Relaxed structures from a DFT study of an adlayer of (CH3)3CN on Si-terminated TaSi2(10-12)

They can include metastable forms and reference structures, such as a clean host or a free molecule. Learned potentials proposed many of the starting structures, and made any amorphous part.

A slab (C8H18N2Si60Ta27), relaxed in rev-vdW-DF2 with the first 45 atoms held:
115
Lattice="14.3049 0 0 -4.6427 10.6756 0 0 0 27.5" pbc="T T F"
Si 10.787 1.638 6
Si 6.519 2.264 6.038
Si -0.298 5.197 6
Si 9.74 5.822 6.038
Si 2.923 8.755 6
Si -1.344 9.381 6.038
Si 13.721 0.529 6.488
Si 2.636 4.087 6.488
Si 5.857 7.646 6.488
Ta 8.317 0.564 6.88
Si 4.068 1.101 6.86
Ta 11.538 4.123 6.88
Si 7.289 4.66 6.86
Ta 0.454 7.681 6.88
Si 10.509 8.218 6.86
Ta 0.257 3.004 7.31
Ta 3.478 6.563 7.31
Ta 6.698 10.121 7.31
Ta 1.67 0.107 7.74
Ta 4.891 3.665 7.74
Ta 8.112 7.224 7.74
Si 9.069 3.049 7.759
Si -2.015 6.607 7.759
Si 1.205 10.166 7.759
Si 12.182 1.921 8.132
Si 1.098 5.48 8.132
Si 4.319 9.038 8.132
Si 6.761 2.045 8.581
Si 2.493 2.671 8.62
Si 9.981 5.604 8.581
Si 5.714 6.229 8.62
Si -1.103 9.162 8.581
Si 8.935 9.788 8.62
Si 9.695 0.936 9.069
Si -1.389 4.494 9.069
Si 1.831 8.053 9.069
Si 0.042 1.508 9.442
Si 3.263 5.067 9.442
Si 6.483 8.625 9.442
Ta 4.291 0.971 9.461
Ta 7.512 4.53 9.461
Ta 10.733 8.088 9.461
Ta 10.536 3.411 9.891
Ta -0.548 6.97 9.891
Ta 2.672 10.528 9.891
Ta 11.956 0.511 10.306
Si 5.052 3.441 10.335
Ta 0.859 4.07 10.291
Si 8.288 6.996 10.326
Ta 4.09 7.633 10.29
Si -2.831 10.559 10.307
Si 8.185 2.309 10.683
Si 11.391 5.88 10.721
Si 0.319 9.431 10.675
Si 1.716 6.604 11.145
Si 2.691 2.453 11.208
Si 12.774 3.076 11.181
Si 5.924 6.02 11.214
Si 9.166 9.554 11.225
Si 4.921 10.201 11.166
Si 5.654 1.355 11.699
Si 8.855 4.881 11.69
Si -2.231 8.47 11.698
Ta 0.282 1.396 12.021
Ta 6.732 8.533 12.024
Ta 3.532 4.936 12.106
Si 10.416 1.916 12.201
Si -0.678 5.46 12.175
Si 2.55 9.051 12.191
Ta 3.32 0.184 12.394
Ta 6.486 3.808 12.468
Ta 9.766 7.33 12.488
Ta 7.911 0.912 12.829
Ta 0.09 8.049 12.827
Si 1.121 3.83 12.922
Ta 11.09 4.481 12.879
Si 4.319 7.44 12.903
Si 12.244 0.24 12.952
Si 4.021 2.477 13.238
Si 7.381 6.25 13.179
Si -3.773 9.802 13.245
Si 12.731 2.626 13.58
Si 8.84 3.259 13.586
Si 1.801 6.309 13.564
Si -2.048 6.942 13.602
Si 4.911 9.781 13.577
Si 1.025 10.409 13.62
N 4.742 3.963 13.858
N 10.788 6.223 14.249
H 5.954 5.981 15.29
C 4.714 4.189 15.374
H 4.201 6.314 15.423
H 2.544 4.444 15.526
H 5.606 2.225 15.743
H 3.094 2.754 15.72
H 6.782 3.558 15.665
C 5.009 5.64 15.742
H 8.402 6.471 15.703
H 8.973 4.777 15.75
C 10.569 6.264 15.757
H 10.016 8.375 15.836
C 3.341 3.808 15.939
C 5.775 3.282 16.009
H -2.543 8.077 16.045
H 11.473 4.302 16.061
C 9.164 5.795 16.121
H -1.676 5.657 16.155
C 10.755 7.691 16.28
C 11.603 5.338 16.408
H 5.11 5.723 16.835
H 3.343 3.932 17.032
H 5.741 3.373 17.105
H 9.052 5.788 17.216
H 10.634 7.705 17.373
H 11.498 5.359 17.503

A slab (C12H27N3Si60Ta27), relaxed in rev-vdW-DF2 with the first 45 atoms held:
129
Lattice="14.3049 0 0 -4.6427 10.6756 0 0 0 27.5" pbc="T T F"
Si 10.787 1.638 6
Si 6.519 2.264 6.038
Si -0.298 5.197 6
Si 9.74 5.822 6.038
Si 2.923 8.755 6
Si -1.344 9.381 6.038
Si 13.721 0.529 6.488
Si 2.636 4.087 6.488
Si 5.857 7.646 6.488
Ta 8.317 0.564 6.88
Si 4.068 1.101 6.86
Ta 11.538 4.123 6.88
Si 7.289 4.66 6.86
Ta 0.454 7.681 6.88
Si 10.509 8.218 6.86
Ta 0.257 3.004 7.31
Ta 3.478 6.563 7.31
Ta 6.698 10.121 7.31
Ta 1.67 0.107 7.74
Ta 4.891 3.665 7.74
Ta 8.112 7.224 7.74
Si 9.069 3.049 7.759
Si -2.015 6.607 7.759
Si 1.205 10.166 7.759
Si 12.182 1.921 8.132
Si 1.098 5.48 8.132
Si 4.319 9.038 8.132
Si 6.761 2.045 8.581
Si 2.493 2.671 8.62
Si 9.981 5.604 8.581
Si 5.714 6.229 8.62
Si -1.103 9.162 8.581
Si 8.935 9.788 8.62
Si 9.695 0.936 9.069
Si -1.389 4.494 9.069
Si 1.831 8.053 9.069
Si 0.042 1.508 9.442
Si 3.263 5.067 9.442
Si 6.483 8.625 9.442
Ta 4.291 0.971 9.461
Ta 7.512 4.53 9.461
Ta 10.733 8.088 9.461
Ta 10.536 3.411 9.891
Ta -0.548 6.97 9.891
Ta 2.672 10.528 9.891
Ta 11.951 0.49 10.325
Si 5.052 3.446 10.333
Ta 0.859 4.079 10.294
Si 8.279 7.006 10.342
Ta 4.093 7.635 10.293
Si -2.834 10.556 10.305
Si 8.17 2.308 10.668
Si 11.396 5.87 10.718
Si 0.32 9.431 10.67
Si 1.719 6.607 11.146
Si 2.693 2.452 11.181
Si 12.778 3.062 11.159
Si 5.93 6.039 11.229
Si 9.171 9.542 11.247
Si 4.912 10.183 11.155
Si 5.633 1.364 11.699
Si 8.846 4.879 11.69
Si -2.212 8.46 11.668
Ta 0.281 1.384 12.036
Ta 6.717 8.538 12.049
Ta 3.525 4.935 12.109
Si 2.5 9.047 12.143
Si 10.332 1.985 12.171
Si -0.674 5.478 12.163
Ta 3.323 0.179 12.388
Ta 6.477 3.812 12.475
Ta 9.798 7.308 12.487
Ta 7.884 0.936 12.809
Ta 0.085 8.053 12.823
Si 12.218 0.573 12.927
Si 1.142 3.875 12.912
Ta 11.085 4.498 12.885
Si 4.298 7.543 12.932
Si 3.968 2.474 13.239
Si 7.403 6.249 13.196
Si -3.676 9.773 13.223
Si -1.27 2.955 13.581
Si 8.819 3.282 13.63
Si 1.929 6.462 13.581
Si -2.05 6.978 13.607
Si 4.919 9.875 13.575
Si 1.028 10.408 13.624
N 4.736 3.934 13.862
N 6.732 10.025 13.955
N 10.856 6.175 14.291
H 6.056 5.816 15.348
H 8.887 9.042 15.299
C 4.697 4.133 15.381
H 4.33 6.285 15.397
H 13.638 0.136 15.461
H 2.543 4.506 15.523
C 6.963 10.012 15.478
H 11.523 1.517 15.644
H 6.592 7.875 15.605
H 5.48 2.12 15.742
H 2.996 2.784 15.688
H 6.726 3.386 15.679
H 8.756 5.115 15.691
C 5.069 5.558 15.762
C 10.654 6.172 15.802
H 8.6 6.891 15.763
C 8.447 9.917 15.794
H 9.953 0.716 15.908
C 3.3 3.818 15.928
H -3.521 8.355 15.913
C 5.703 3.164 16.016
H 11.023 4.033 16.028
H 5.153 8.867 15.959
C 11.036 0.63 16.08
H -1.814 5.041 16.138
C 9.172 6.031 16.137
C 6.248 8.803 16.08
H -2.007 7.517 16.323
C 11.422 4.988 16.4
C -3.104 7.47 16.411
H 5.126 5.645 16.859
H 8.59 9.817 16.882
H 3.303 3.92 17.024
H 5.666 3.251 17.112
H 11.219 0.639 17.165
H 9.041 5.974 17.229
H 6.459 8.747 17.159
H 11.333 5.003 17.498
H 10.945 7.519 17.481

A slab (C12H27N3Si60Ta27), relaxed in rev-vdW-DF2 with the first 45 atoms held:
129
Lattice="14.3049 0 0 -4.6427 10.6756 0 0 0 27.5" pbc="T T F"
Si 10.787 1.638 6
Si 6.519 2.264 6.038
Si -0.298 5.197 6
Si 9.74 5.822 6.038
Si 2.923 8.755 6
Si -1.344 9.381 6.038
Si 13.721 0.529 6.488
Si 2.636 4.087 6.488
Si 5.857 7.646 6.488
Ta 8.317 0.564 6.88
Si 4.068 1.101 6.86
Ta 11.538 4.123 6.88
Si 7.289 4.66 6.86
Ta 0.454 7.681 6.88
Si 10.509 8.218 6.86
Ta 0.257 3.004 7.31
Ta 3.478 6.563 7.31
Ta 6.698 10.121 7.31
Ta 1.67 0.107 7.74
Ta 4.891 3.665 7.74
Ta 8.112 7.224 7.74
Si 9.069 3.049 7.759
Si -2.015 6.607 7.759
Si 1.205 10.166 7.759
Si 12.182 1.921 8.132
Si 1.098 5.48 8.132
Si 4.319 9.038 8.132
Si 6.761 2.045 8.581
Si 2.493 2.671 8.62
Si 9.981 5.604 8.581
Si 5.714 6.229 8.62
Si -1.103 9.162 8.581
Si 8.935 9.788 8.62
Si 9.695 0.936 9.069
Si -1.389 4.494 9.069
Si 1.831 8.053 9.069
Si 0.042 1.508 9.442
Si 3.263 5.067 9.442
Si 6.483 8.625 9.442
Ta 4.291 0.971 9.461
Ta 7.512 4.53 9.461
Ta 10.733 8.088 9.461
Ta 10.536 3.411 9.891
Ta -0.548 6.97 9.891
Ta 2.672 10.528 9.891
Ta 11.945 0.495 10.326
Si 5.057 3.451 10.341
Ta 0.864 4.078 10.311
Si 8.252 7.005 10.318
Ta 4.084 7.638 10.293
Si -2.827 10.55 10.303
Si 8.172 2.317 10.678
Si 11.407 5.864 10.692
Si 0.305 9.437 10.698
Si 2.741 2.447 11.118
Si 12.787 3.068 11.162
Si 1.716 6.611 11.151
Si 9.156 9.565 11.231
Si 4.903 10.176 11.162
Si 5.943 6.049 11.26
Si 5.623 1.367 11.698
Si 8.857 4.897 11.698
Si -2.18 8.431 11.677
Ta 0.29 1.387 12.04
Ta 6.722 8.535 12.046
Ta 3.539 4.937 12.084
Si 10.32 1.973 12.183
Si -0.68 5.495 12.18
Si 2.455 9.04 12.16
Ta 3.319 0.21 12.37
Ta 9.768 7.34 12.376
Ta 6.47 3.82 12.49
Ta 7.876 0.938 12.814
Ta 11.123 4.459 12.831
Si 12.227 0.579 12.935
Si 1.202 3.835 12.933
Si 4.289 7.538 12.928
Ta 0.011 8.017 12.965
Si 7.469 6.235 13.232
Si -3.681 9.767 13.187
Si 3.59 2.528 13.354
Si -1.242 2.962 13.585
Si 8.834 3.342 13.644
Si 1.875 6.361 13.584
Si 4.935 9.877 13.586
Si 0.999 10.466 13.625
Si -2.34 6.794 13.653
N 4.709 3.851 13.833
N 6.764 9.983 13.939
N -1.155 7.621 14.617
H 4.47 6.238 15.319
H 8.856 8.732 15.299
C 4.698 4.071 15.361
H 6.165 5.668 15.379
H 9.133 10.494 15.384
H 2.565 4.562 15.54
C 7.029 9.906 15.458
H 6.683 3.206 15.645
H 6.516 7.798 15.568
H 11.791 1.404 15.701
H 5.362 2.019 15.727
C 5.143 5.476 15.738
H 2.928 2.822 15.766
C 8.504 9.668 15.754
H 10.15 0.742 15.906
C 3.297 3.849 15.948
H 5.143 8.882 15.945
C 5.652 3.048 15.992
C 11.218 0.55 16.095
H 0.216 5.834 16.099
C -1.063 7.597 16.095
H 1.01 8.277 16.14
C 6.234 8.743 16.051
H -1.525 5.467 16.24
H -2.668 9.05 16.331
H -0.193 9.588 16.261
H 11.088 7.353 16.371
C -0.733 6.167 16.55
C 0.034 8.556 16.568
C -2.412 8.039 16.683
H 5.142 5.58 16.834
H 8.648 9.601 16.844
H 3.336 3.989 17.039
H 5.632 3.144 17.088
H 6.452 8.664 17.127
H 11.376 0.508 17.183
H -0.634 6.12 17.646
H 0.112 8.526 17.665
H -2.372 8.045 17.783

A slab (C12H27N3Si60Ta27), relaxed in rev-vdW-DF2 with the first 45 atoms held:
129
Lattice="14.3049 0 0 -4.6427 10.6756 0 0 0 27.5" pbc="T T F"
Si 10.787 1.638 6
Si 6.519 2.264 6.038
Si -0.298 5.197 6
Si 9.74 5.822 6.038
Si 2.923 8.755 6
Si -1.344 9.381 6.038
Si 13.721 0.529 6.488
Si 2.636 4.087 6.488
Si 5.857 7.646 6.488
Ta 8.317 0.564 6.88
Si 4.068 1.101 6.86
Ta 11.538 4.123 6.88
Si 7.289 4.66 6.86
Ta 0.454 7.681 6.88
Si 10.509 8.218 6.86
Ta 0.257 3.004 7.31
Ta 3.478 6.563 7.31
Ta 6.698 10.121 7.31
Ta 1.67 0.107 7.74
Ta 4.891 3.665 7.74
Ta 8.112 7.224 7.74
Si 9.069 3.049 7.759
Si -2.015 6.607 7.759
Si 1.205 10.166 7.759
Si 12.182 1.921 8.132
Si 1.098 5.48 8.132
Si 4.319 9.038 8.132
Si 6.761 2.045 8.581
Si 2.493 2.671 8.62
Si 9.981 5.604 8.581
Si 5.714 6.229 8.62
Si -1.103 9.162 8.581
Si 8.935 9.788 8.62
Si 9.695 0.936 9.069
Si -1.389 4.494 9.069
Si 1.831 8.053 9.069
Si 0.042 1.508 9.442
Si 3.263 5.067 9.442
Si 6.483 8.625 9.442
Ta 4.291 0.971 9.461
Ta 7.512 4.53 9.461
Ta 10.733 8.088 9.461
Ta 10.536 3.411 9.891
Ta -0.548 6.97 9.891
Ta 2.672 10.528 9.891
Ta 11.952 0.509 10.306
Si 5.049 3.438 10.345
Ta 0.865 4.065 10.319
Si 8.286 6.995 10.32
Ta 4.092 7.636 10.3
Si -2.836 10.555 10.303
Si 8.164 2.32 10.704
Si 11.396 5.882 10.722
Si 0.313 9.441 10.68
Si 2.741 2.432 11.121
Si 12.79 3.084 11.188
Si 5.947 6.015 11.216
Si 1.713 6.619 11.18
Si 9.174 9.552 11.209
Si 4.913 10.232 11.211
Si 5.65 1.36 11.711
Si 8.851 4.899 11.681
Si -2.234 8.473 11.705
Ta 0.285 1.392 12.021
Ta 6.755 8.52 12.019
Si 10.438 1.937 12.144
Ta 3.528 4.912 12.091
Si -0.686 5.471 12.152
Si 2.523 9.046 12.17
Ta 3.32 0.199 12.369
Ta 6.477 3.803 12.481
Ta 9.759 7.33 12.486
Ta 0.081 8.043 12.822
Si 12.291 0.218 12.941
Ta 11.094 4.476 12.872
Si 4.239 7.309 12.897
Ta 7.958 0.879 12.975
Si 1.229 3.729 12.992
Si 7.379 6.237 13.208
Si -3.793 9.8 13.246
Si 3.573 2.535 13.368
Si 8.825 3.294 13.543
Si 4.867 9.485 13.519
Si 12.712 2.597 13.585
Si 1.583 6.103 13.594
Si -2.064 6.93 13.595
Si 0.967 10.428 13.6
N 4.707 3.856 13.828
N 10.776 6.209 14.251
N 8.973 0.022 14.596
H 5.815 6.015 15.177
C 4.71 4.136 15.347
H 4.052 6.219 15.426
H 6.815 3.664 15.617
H 2.526 4.248 15.568
H 5.744 2.242 15.683
C 4.928 5.608 15.69
H 8.386 6.162 15.704
H 9.177 4.566 15.828
C 10.565 6.247 15.758
H 9.755 8.274 15.812
H 3.21 2.62 15.897
H 10.142 2.016 16.032
C 5.838 3.303 15.967
C 3.385 3.707 15.994
H -2.778 8.199 15.984
H 6.665 10.43 15.984
C 9.149 0.079 16.064
H 11.716 4.42 16.065
H 5.709 8.93 16.15
C 9.232 5.617 16.151
H -1.62 5.914 16.172
H 8.372 2.103 16.262
C 10.582 7.697 16.252
C 11.708 5.463 16.416
H 3.181 9.053 16.392
H 2.362 10.632 16.436
C 9.278 1.535 16.517
C 5.777 9.987 16.461
C 3.281 10.1 16.721
H 5.095 5.703 16.775
H 5.807 3.379 17.065
H 3.418 3.934 17.071
H 9.122 5.647 17.246
H 10.483 7.718 17.348
H 11.593 5.467 17.511
H 9.418 1.583 17.609
H 5.916 10.009 17.552
H 3.377 10.117 17.818

A slab (C12H27N3Si60Ta27), relaxed in rev-vdW-DF2 with the first 45 atoms held:
129
Lattice="14.3049 0 0 -4.6427 10.6756 0 0 0 27.5" pbc="T T F"
Si 10.787 1.638 6
Si 6.519 2.264 6.038
Si -0.298 5.197 6
Si 9.74 5.822 6.038
Si 2.923 8.755 6
Si -1.344 9.381 6.038
Si 13.721 0.529 6.488
Si 2.636 4.087 6.488
Si 5.857 7.646 6.488
Ta 8.317 0.564 6.88
Si 4.068 1.101 6.86
Ta 11.538 4.123 6.88
Si 7.289 4.66 6.86
Ta 0.454 7.681 6.88
Si 10.509 8.218 6.86
Ta 0.257 3.004 7.31
Ta 3.478 6.563 7.31
Ta 6.698 10.121 7.31
Ta 1.67 0.107 7.74
Ta 4.891 3.665 7.74
Ta 8.112 7.224 7.74
Si 9.069 3.049 7.759
Si -2.015 6.607 7.759
Si 1.205 10.166 7.759
Si 12.182 1.921 8.132
Si 1.098 5.48 8.132
Si 4.319 9.038 8.132
Si 6.761 2.045 8.581
Si 2.493 2.671 8.62
Si 9.981 5.604 8.581
Si 5.714 6.229 8.62
Si -1.103 9.162 8.581
Si 8.935 9.788 8.62
Si 9.695 0.936 9.069
Si -1.389 4.494 9.069
Si 1.831 8.053 9.069
Si 0.042 1.508 9.442
Si 3.263 5.067 9.442
Si 6.483 8.625 9.442
Ta 4.291 0.971 9.461
Ta 7.512 4.53 9.461
Ta 10.733 8.088 9.461
Ta 10.536 3.411 9.891
Ta -0.548 6.97 9.891
Ta 2.672 10.528 9.891
Ta 11.949 0.507 10.318
Si 5.065 3.436 10.32
Ta 0.871 4.078 10.3
Si 8.248 6.997 10.303
Ta 4.088 7.626 10.306
Si -2.815 10.556 10.346
Si 8.175 2.324 10.722
Si 11.397 5.882 10.68
Si 0.3 9.437 10.704
Si 9.182 9.55 11.12
Si 2.726 2.457 11.215
Si 12.796 3.061 11.179
Si 5.954 5.993 11.209
Si 1.692 6.673 11.211
Si 4.926 10.201 11.188
Si 5.629 1.34 11.682
Si 8.85 4.914 11.706
Si -2.214 8.478 11.712
Ta 3.534 4.962 12.018
Ta 6.727 8.509 12.021
Ta 0.306 1.355 12.09
Si 2.574 9.055 12.143
Si 10.399 1.913 12.151
Si -0.698 5.489 12.171
Ta 9.761 7.316 12.369
Ta 3.255 0.245 12.482
Ta 6.538 3.771 12.487
Ta 11.165 4.485 12.822
Ta 7.873 0.916 12.873
Si 1.018 3.753 12.896
Si 4.428 7.334 12.939
Si 12.312 0.171 12.991
Ta 0.095 7.996 12.976
Si 4.157 2.679 13.208
Si 7.29 6.241 13.247
Si 10.011 9.653 13.369
Si 1.652 5.93 13.518
Si 0.96 10.411 13.547
Si 12.666 2.545 13.593
Si 9.02 3.37 13.595
Si -2.254 6.871 13.603
Si 4.85 9.713 13.584
N 1.48 0.302 13.827
N 7.554 2.651 14.252
N 1.113 7.143 14.595
H 2.581 2.467 15.171
C 1.479 0.587 15.345
H 0.817 2.668 15.422
H 3.584 0.118 15.614
H 13.599 0.695 15.564
C 1.695 2.06 15.685
H 5.163 2.665 15.709
H -2.129 9.371 15.689
H 5.907 1.045 15.814
C 7.343 2.686 15.759
H 6.591 4.734 15.824
H 9.643 9.745 15.897
C 0.154 0.156 15.992
H 8.36 4.608 16
H 3.456 7.072 15.99
C -2.036 10.433 15.968
H 8.441 0.824 16.06
C 5.994 2.09 16.148
H 2.656 5.481 16.112
C 1.276 7.179 16.065
H 2.082 9.2 16.106
H 9.454 2.288 16.166
C 7.401 4.132 16.262
H 0.12 5.345 16.334
H 0.307 9.115 16.293
C 8.464 1.867 16.412
H -0.85 6.837 16.414
C 2.614 6.531 16.451
C 1.256 8.627 16.557
C 0.116 6.388 16.693
H 1.863 2.156 16.77
H 0.187 0.385 17.068
H -2.065 10.515 17.066
H 5.887 2.112 17.244
H 7.299 4.149 17.357
H 8.353 1.873 17.507
H 2.746 6.54 17.543
H 1.368 8.658 17.652
H 0.202 6.382 17.79

A slab (C16H36N4Si60Ta27), relaxed in rev-vdW-DF2 with the first 45 atoms held:
143
Lattice="14.3049 0 0 -4.6427 10.6756 0 0 0 27.5" pbc="T T F"
Si 10.787 1.638 6
Si 6.519 2.264 6.038
Si -0.298 5.197 6
Si 9.74 5.822 6.038
Si 2.923 8.755 6
Si -1.344 9.381 6.038
Si 13.721 0.529 6.488
Si 2.636 4.087 6.488
Si 5.857 7.646 6.488
Ta 8.317 0.564 6.88
Si 4.068 1.101 6.86
Ta 11.538 4.123 6.88
Si 7.289 4.66 6.86
Ta 0.454 7.681 6.88
Si 10.509 8.218 6.86
Ta 0.257 3.004 7.31
Ta 3.478 6.563 7.31
Ta 6.698 10.121 7.31
Ta 1.67 0.107 7.74
Ta 4.891 3.665 7.74
Ta 8.112 7.224 7.74
Si 9.069 3.049 7.759
Si -2.015 6.607 7.759
Si 1.205 10.166 7.759
Si 12.182 1.921 8.132
Si 1.098 5.48 8.132
Si 4.319 9.038 8.132
Si 6.761 2.045 8.581
Si 2.493 2.671 8.62
Si 9.981 5.604 8.581
Si 5.714 6.229 8.62
Si -1.103 9.162 8.581
Si 8.935 9.788 8.62
Si 9.695 0.936 9.069
Si -1.389 4.494 9.069
Si 1.831 8.053 9.069
Si 0.042 1.508 9.442
Si 3.263 5.067 9.442
Si 6.483 8.625 9.442
Ta 4.291 0.971 9.461
Ta 7.512 4.53 9.461
Ta 10.733 8.088 9.461
Ta 10.536 3.411 9.891
Ta -0.548 6.97 9.891
Ta 2.672 10.528 9.891
Ta 11.961 0.518 10.323
Si 5.053 3.44 10.346
Ta 0.856 4.072 10.322
Si 8.259 6.992 10.299
Ta 4.089 7.637 10.299
Si -2.827 10.553 10.299
Si 8.165 2.327 10.719
Si 11.386 5.876 10.713
Si 0.32 9.436 10.685
Si 2.749 2.442 11.112
Si 12.779 3.119 11.214
Si 5.953 6.015 11.224
Si 1.714 6.624 11.18
Si 4.911 10.239 11.218
Si 9.159 9.543 11.259
Si -2.192 8.437 11.647
Si 5.68 1.359 11.702
Si 8.892 4.901 11.685
Ta 0.286 1.38 12.022
Ta 6.731 8.504 12.011
Ta 3.527 4.918 12.085
Si -0.689 5.518 12.118
Si 10.403 1.95 12.17
Si 2.497 9.05 12.166
Ta 3.348 0.214 12.345
Ta 9.761 7.304 12.407
Ta 6.489 3.814 12.486
Ta 0.045 8.023 12.823
Si 12.174 0.155 12.936
Si 4.21 7.324 12.899
Ta 7.946 0.881 12.995
Si 1.267 3.702 12.968
Ta 11.199 4.487 12.987
Si 7.416 6.235 13.217
Si -3.579 9.807 13.191
Si 3.574 2.541 13.364
Si 12.685 2.373 13.515
Si 4.873 9.487 13.526
Si 8.801 3.41 13.62
Si 1.537 6.086 13.583
Si 0.958 10.433 13.611
Si -2.329 7.097 13.727
N 4.705 3.871 13.815
N 10.556 8.366 14.26
N 12.23 3.612 14.603
N 4.241 10.642 14.624
H 5.925 5.95 15.224
C 4.676 4.158 15.333
H 8.071 8.809 15.288
H 4.168 6.277 15.368
H 2.498 4.425 15.515
H 9.027 10.306 15.454
H 6.728 3.498 15.637
H 5.514 2.196 15.705
C 4.983 5.611 15.684
H 9.154 6.545 15.731
C 10.172 8.472 15.713
H 3.057 2.751 15.844
H -0.019 4.996 15.818
C 8.89 9.286 15.847
H 0.07 2.527 15.916
C 5.714 3.244 15.979
C 12.543 3.714 16.049
C 3.309 3.822 15.952
H -1.534 5.893 15.981
H -2.812 10.178 16.047
H 3.733 8.373 16.074
H 2.293 9.423 16.052
C 4.185 10.512 16.096
H 6.013 9.339 16.229
H 10.916 0.425 16.29
H 12.906 1.575 16.294
H 8.756 2 16.348
C -0.99 5.006 16.336
H 10.849 6.478 16.268
C 9.933 7.082 16.297
H 7.174 1.189 16.402
H -2.05 8.601 16.364
C -0.88 2.53 16.476
H 10.519 4.419 16.472
C -2.988 9.17 16.46
C 3.305 9.308 16.469
C 5.609 10.287 16.618
C 8.225 1.103 16.699
H 10.758 2.68 16.72
C 11.228 3.666 16.839
H 5.092 5.7 16.777
H 8.6 9.364 16.907
H 3.342 4.04 17.031
H 5.679 3.334 17.077
H 9.615 7.166 17.348
H -0.813 5.115 17.418
H -3.232 9.271 17.529
H -0.647 2.588 17.55
H 3.225 9.216 17.564
H 5.621 10.239 17.719
H 8.275 1.068 17.798
H 11.411 3.837 17.911

A slab (C16H36N4Si60Ta27), relaxed in rev-vdW-DF2 with the first 45 atoms held:
143
Lattice="14.3049 0 0 -4.6427 10.6756 0 0 0 27.5" pbc="T T F"
Si 10.787 1.638 6
Si 6.519 2.264 6.038
Si -0.298 5.197 6
Si 9.74 5.822 6.038
Si 2.923 8.755 6
Si -1.344 9.381 6.038
Si 13.721 0.529 6.488
Si 2.636 4.087 6.488
Si 5.857 7.646 6.488
Ta 8.317 0.564 6.88
Si 4.068 1.101 6.86
Ta 11.538 4.123 6.88
Si 7.289 4.66 6.86
Ta 0.454 7.681 6.88
Si 10.509 8.218 6.86
Ta 0.257 3.004 7.31
Ta 3.478 6.563 7.31
Ta 6.698 10.121 7.31
Ta 1.67 0.107 7.74
Ta 4.891 3.665 7.74
Ta 8.112 7.224 7.74
Si 9.069 3.049 7.759
Si -2.015 6.607 7.759
Si 1.205 10.166 7.759
Si 12.182 1.921 8.132
Si 1.098 5.48 8.132
Si 4.319 9.038 8.132
Si 6.761 2.045 8.581
Si 2.493 2.671 8.62
Si 9.981 5.604 8.581
Si 5.714 6.229 8.62
Si -1.103 9.162 8.581
Si 8.935 9.788 8.62
Si 9.695 0.936 9.069
Si -1.389 4.494 9.069
Si 1.831 8.053 9.069
Si 0.042 1.508 9.442
Si 3.263 5.067 9.442
Si 6.483 8.625 9.442
Ta 4.291 0.971 9.461
Ta 7.512 4.53 9.461
Ta 10.733 8.088 9.461
Ta 10.536 3.411 9.891
Ta -0.548 6.97 9.891
Ta 2.672 10.528 9.891
Ta 11.943 0.509 10.345
Si 5.039 3.444 10.291
Ta 0.857 4.075 10.332
Si 8.251 7.016 10.324
Ta 4.09 7.638 10.301
Si -2.826 10.567 10.317
Si 8.179 2.318 10.667
Si 11.402 5.862 10.684
Si 0.31 9.435 10.699
Si 2.701 2.46 11.234
Si 12.793 3.082 11.201
Si 1.695 6.645 11.165
Si 4.915 10.184 11.161
Si 5.943 6.023 11.308
Si 9.147 9.582 11.254
Si 5.666 1.36 11.652
Si 8.875 4.898 11.656
Si -2.17 8.461 11.669
Ta 3.519 4.978 11.996
Ta 0.301 1.41 12.077
Si 10.338 1.954 12.142
Ta 6.7 8.506 12.069
Si -0.761 5.56 12.17
Si 2.453 9.077 12.163
Ta 3.361 0.232 12.355
Ta 6.552 3.753 12.397
Ta 9.802 7.348 12.362
Ta 7.894 0.972 12.815
Ta 11.113 4.477 12.836
Si 1.196 4.214 12.927
Si 4.292 7.549 12.933
Si 12.233 0.542 12.959
Ta 0.007 8.067 12.991
Si 4.191 2.656 13.171
Si -3.669 9.773 13.189
Si 7.542 6.212 13.264
Si 12.911 2.872 13.638
Si 2.034 6.566 13.604
Si 4.906 9.903 13.588
Si 1.013 10.532 13.645
Si 8.793 3.457 13.726
Si -2.325 6.807 13.703
N 0.421 2.991 13.995
N 6.717 9.967 13.96
N 7.354 4.698 14.274
N -1.16 7.672 14.658
H 2.88 2.525 15.341
H 8.579 8.43 15.331
H 9.094 10.114 15.3
H 2.542 4.283 15.402
H 4.805 4.426 15.405
H 5.338 6.108 15.353
C 0.759 3.006 15.504
H 6.179 7.81 15.533
C 6.94 9.84 15.476
H 1.024 0.867 15.61
H 0.056 5.066 15.645
H 11.734 1.353 15.674
H 6.365 2.538 15.653
C 6.935 4.651 15.723
H -1.17 10.181 15.707
C 2.231 3.298 15.779
C 8.377 9.424 15.756
C 5.495 5.148 15.863
H -2.807 9.494 15.88
H 10.131 0.695 16.018
H 13.674 1.416 15.997
H 4.957 9.027 15.999
C 11.209 0.501 16.132
C 0.433 1.65 16.104
H -1.156 3.86 16.142
C -1.218 8.029 16.099
C 6.026 8.759 16.058
C -0.083 4.104 16.165
H 7.898 6.56 16.183
H 0.855 8.692 16.191
H 8.017 2.816 16.256
C 6.99 3.214 16.256
C -1.776 9.449 16.264
H 8.941 5.138 16.409
H 11.129 7.129 16.438
C 7.913 5.516 16.527
H 0.635 6.972 16.587
H -1.813 6.02 16.736
C 0.193 7.973 16.698
C -2.151 7.06 16.84
H 8.561 9.394 16.843
H 2.389 3.293 16.87
H 5.229 5.267 16.926
H 6.272 8.613 17.122
H 11.45 0.477 17.206
H 0.673 1.646 17.179
H 0.22 4.228 17.217
H 6.622 3.202 17.295
H -1.786 9.736 17.328
H 7.653 5.503 17.597
H 0.159 8.226 17.769
H -2.19 7.308 17.912
